Relaxed surfaces of NaK3Be2F8 (P-3m1)

Miller indices refer to the conventional cell with roughly a = 5.6 Å, c = 7.1 Å. A slab's termination, or an adsorbate's site, needn't be the most stable one. Unless it was free, the lattice is the bulk crystal's, which may come from another functional.

A (0001) slab (8 Be, 32 F, 12 K and 4 Na atoms), relaxed in r2SCAN with the first 26 atoms held:
56
Lattice="5.5725 0 0 0 9.6518 0 0 0 29.8395" pbc="T T F"
K 2.786 1.609 12.522
K 0 6.435 12.522
F 0 1.768 12.709
F 1.255 3.942 12.709
F 4.317 3.942 12.709
F 2.786 6.594 12.709
F 1.531 8.768 12.709
F 4.042 8.768 12.709
Be 0 3.217 13.304
Be 2.786 8.043 13.304
F 0 3.217 14.811
F 2.786 8.043 14.811
K 0 0 14.92
K 2.786 4.826 14.92
F 2.786 1.609 15.028
F 0 6.435 15.028
Be 2.786 1.609 16.536
Be 0 6.435 16.536
F 1.531 0.884 17.131
F 4.042 0.884 17.131
F 2.786 3.058 17.131
F 1.255 5.71 17.131
F 4.317 5.71 17.131
F 0 7.884 17.131
K 0 3.217 17.318
K 2.786 8.043 17.318
F 2.786 1.088 7.918
F 0 6.904 7.981
K 0 9.512 7.952
Be 2.786 1.458 9.386
Be 0 6.53 9.436
F 2.786 2.94 9.86
F 1.509 0.815 10.04
F 4.063 0.815 10.04
F 1.234 5.744 9.98
F 4.339 5.744 9.98
K 0 3.307 10.091
F 0 7.91 10.207
K 2.786 7.949 10.215
Na 2.786 4.787 11.246
Na 0 0.022 11.437
Na 2.786 4.804 18.402
Na 0 0.039 18.594
K 0 6.529 19.624
F 2.786 6.568 19.633
K 2.786 1.519 19.748
F 1.277 4.011 19.8
F 4.296 4.011 19.8
F 1.553 8.733 19.859
F 4.02 8.733 19.859
F 0 1.886 19.979
Be 2.786 7.948 20.404
Be 0 3.368 20.454
F 0 3.738 21.922
K 2.786 4.966 21.888
F 2.786 7.573 21.858

A (0001) slab (4 Be, 16 F, 6 K and 2 Na atoms), relaxed in r2SCAN with the first 11 atoms held:
28
Lattice="5.5725 0 0 -2.7862 4.8259 0 0 0 28.6677" pbc="T T F"
Be 2.786 1.609 12.966
F 1.531 0.884 13.561
F 4.042 0.884 13.561
F 2.786 3.058 13.561
K 0 3.217 13.748
Na 0 0 14.92
K 2.786 1.609 16.092
F 0 1.768 16.279
F -1.255 3.942 16.279
F 1.255 3.942 16.279
Be 0 3.217 16.874
Na 0 0 7.66
F 0 1.762 8.837
F -1.26 3.945 8.837
F 1.26 3.945 8.837
K 2.786 1.609 9.079
Be 0 3.217 9.424
F 0 3.217 10.928
F 2.786 1.609 11.446
K 0 0 11.535
F 0 3.217 18.359
F 2.786 1.609 18.499
K 0 0 18.706
Be 2.786 1.609 20.06
F 1.532 0.884 20.58
F 4.041 0.884 20.58
F 2.786 3.057 20.58
K 0 3.217 20.957

A (01-11) slab (12 Be, 48 F, 18 K and 6 Na atoms), relaxed in r2SCAN with the first 34 atoms held:
84
Lattice="9.057 0 0 3.4286 10.6045 0 0 0 27.575" pbc="T T F"
K 6.243 0.91 11.788
K 9.847 2.673 11.778
K 4.352 4.449 11.799
K 7.957 6.212 11.788
K 11.562 7.975 11.778
K 6.067 9.752 11.799
F 8.928 0.042 12.015
F 10.642 5.344 12.015
F 7.872 3.311 13.182
F 9.586 8.614 13.182
Be 1.888 5.246 13.549
Be 3.602 10.548 13.549
F 1.415 0.862 13.816
Na 3.429 1.82 13.788
F 5.442 2.778 13.759
F 2.357 3.775 13.816
F 6.214 5.167 13.759
F 3.13 6.164 13.816
Na 5.143 7.122 13.788
F 7.156 8.08 13.759
F 4.072 9.077 13.816
F 7.928 10.469 13.759
Be 6.683 3.696 14.026
Be 8.398 8.998 14.026
F 8.042 0.328 14.393
F 9.757 5.63 14.393
F 6.987 3.598 15.56
F 8.701 8.9 15.56
K 6.067 0.967 15.797
K 9.671 2.73 15.787
K 4.219 4.492 15.776
K 7.781 6.269 15.797
K 11.386 8.032 15.787
K 5.933 9.795 15.776
K 6.329 1.096 7.942
F 8.792 8.845 7.895
F 7.224 3.542 8.011
K 7.973 6.058 7.967
K 6.413 9.636 8.404
F 4.153 1.353 8.983
F 5.996 7.082 8.975
Be 9.248 8.712 9.391
Be 7.564 3.464 9.529
F 9.682 7.241 9.667
F 10.407 9.725 9.653
F 7.903 1.958 9.846
F 8.816 4.376 9.781
Na 1.781 5.294 9.79
Na 8.955 0.039 9.862
F 1.88 0.933 9.865
F 2.728 3.331 9.872
F 3.681 6.327 9.883
F 4.407 8.759 9.87
Be 3.136 1.869 10.006
Be 4.881 7.262 10.008
F 8.065 9.071 10.318
F 6.445 3.927 10.447
F 3.64 1.685 11.494
F 5.388 7.122 11.498
F 3.183 1.819 16.077
F 4.932 7.257 16.081
F 2.127 5.015 17.128
F 3.935 10.475 17.257
Be 3.691 1.68 17.567
Be 5.435 7.073 17.569
F 4.164 0.183 17.705
F 4.89 2.614 17.692
F 5.844 5.611 17.703
F 9.726 6.984 17.729
F 6.692 8.009 17.71
Na 8.674 8.903 17.713
Na 6.791 3.648 17.785
F 8.812 4.566 17.794
F 7.947 1.7 17.908
F 10.65 9.822 17.922
Be 10.065 5.478 18.046
Be 8.38 0.23 18.184
F 2.576 1.859 18.6
F 4.418 7.589 18.592
K 5.587 9.91 19.171
K 9.656 2.884 19.608
F 10.404 5.4 19.564
K 11.3 7.846 19.633
F 8.837 0.097 19.68

A (11-20) slab (8 Be, 32 F, 12 K and 4 Na atoms), relaxed in r2SCAN:
56
Lattice="7.1397 0 0 0 9.6518 0 0 0 26.4295" pbc="T T F"
F 1.297 1.084 7.882
F 5.843 8.568 7.882
K 5.925 1.308 8.821
K 1.215 8.344 8.821
Be 1.964 1.793 9.047
Be 5.176 7.859 9.047
F 3.485 1.888 9.075
Na 0 4.826 9.101
F 3.655 7.763 9.075
F 1.401 3.258 9.158
F 5.739 6.393 9.158
K 3.57 4.826 9.574
F 1.431 1.012 10.352
F 5.709 8.64 10.352
F 5.815 3.793 10.496
F 1.325 5.859 10.496
Na 0 0 11.783
F 5.698 1.678 11.831
Be 5.219 3.152 11.8
Be 1.921 6.5 11.8
F 1.441 7.973 11.831
K 3.57 0 11.877
K 1.176 3.218 11.862
F 3.713 3.307 11.865
F 3.427 6.345 11.865
K 5.964 6.434 11.862
F 5.889 3.889 13.011
F 1.251 5.762 13.011
F 1.251 0.937 13.418
F 5.889 8.715 13.418
F 3.427 1.519 14.564
K 5.964 1.608 14.567
Be 1.921 1.674 14.629
F 1.441 3.147 14.599
Na 0 4.826 14.647
K 3.57 4.826 14.552
F 5.698 6.504 14.599
K 1.176 8.043 14.567
Be 5.219 7.978 14.629
F 3.713 8.133 14.564
F 1.325 1.033 15.934
F 5.815 8.619 15.934
F 5.709 3.814 16.078
F 1.431 5.838 16.078
K 3.57 0 16.855
Na 0 0 17.328
F 5.739 1.567 17.272
F 1.401 8.084 17.272
F 3.655 2.937 17.355
Be 5.176 3.033 17.383
Be 1.964 6.618 17.383
F 3.485 6.714 17.355
K 1.215 3.518 17.608
K 5.925 6.134 17.608
F 5.843 3.742 18.547
F 1.297 5.909 18.547

A (10-10) slab (12 Be, 48 F, 18 K and 6 Na atoms), relaxed in r2SCAN with the first 32 atoms held:
84
Lattice="7.1397 0 0 0 11.145 0 0 0 30.0378" pbc="T T F"
Na 0 2.786 12.606
K 3.57 2.786 12.606
Na 0 8.359 12.606
K 3.57 8.359 12.606
F 1.359 1.255 13.49
F 1.359 4.317 13.49
F 1.359 6.828 13.49
F 1.359 9.89 13.49
Be 1.954 0 14.215
F 3.462 0 14.215
K 5.968 0 14.215
Be 1.954 5.572 14.215
F 3.462 5.572 14.215
K 5.968 5.572 14.215
F 5.781 2.786 14.374
F 5.781 8.359 14.374
F 1.359 0 15.664
F 1.359 5.572 15.664
K 1.172 2.786 15.823
F 3.678 2.786 15.823
Be 5.186 2.786 15.823
K 1.172 8.359 15.823
F 3.678 8.359 15.823
Be 5.186 8.359 15.823
F 5.781 1.531 16.548
F 5.781 4.042 16.548
F 5.781 7.103 16.548
F 5.781 9.614 16.548
Na 0 0 17.432
K 3.57 0 17.432
Na 0 5.572 17.432
K 3.57 5.572 17.432
Na 0.149 5.572 7.881
K 3.166 0 8.405
F 1.209 3.967 8.651
F 1.21 7.178 8.651
F 1.099 1.485 8.775
F 1.099 9.659 8.774
F 3.355 2.563 9.118
F 3.355 8.582 9.119
Be 1.843 2.718 9.326
Be 1.843 8.426 9.326
K 5.908 2.683 9.43
F 5.77 5.573 9.424
K 5.909 8.462 9.43
F 5.5 0 9.557
F 1.461 2.809 10.857
Be 5.253 5.572 10.915
F 1.46 8.336 10.857
K 0.993 0 10.99
Be 5.058 0 11.039
K 1.281 5.572 10.96
F 3.547 0 11.147
F 3.761 5.571 11.08
F 5.881 4.311 11.611
F 5.88 6.834 11.611
F 5.712 1.255 11.73
F 5.712 9.89 11.73
F 1.428 7.104 18.307
F 1.428 9.614 18.307
F 1.26 1.524 18.427
F 1.259 4.048 18.427
F 3.593 8.358 18.89
F 3.379 2.788 18.957
Be 2.082 8.359 18.998
K 6.146 8.359 19.048
Be 1.886 2.786 19.123
K 5.859 2.786 19.078
F 5.679 0.023 19.181
F 5.679 5.55 19.18
F 1.64 8.359 20.481
F 1.37 2.786 20.614
K 1.231 5.676 20.608
K 1.231 11.042 20.608
Be 5.297 5.64 20.712
Be 5.296 11.078 20.712
F 3.785 5.795 20.92
F 3.785 10.922 20.919
F 6.041 6.874 21.263
F 6.041 9.844 21.264
F 5.93 1.181 21.387
F 5.931 4.392 21.386
K 3.974 8.359 21.632
Na 6.991 2.786 22.157
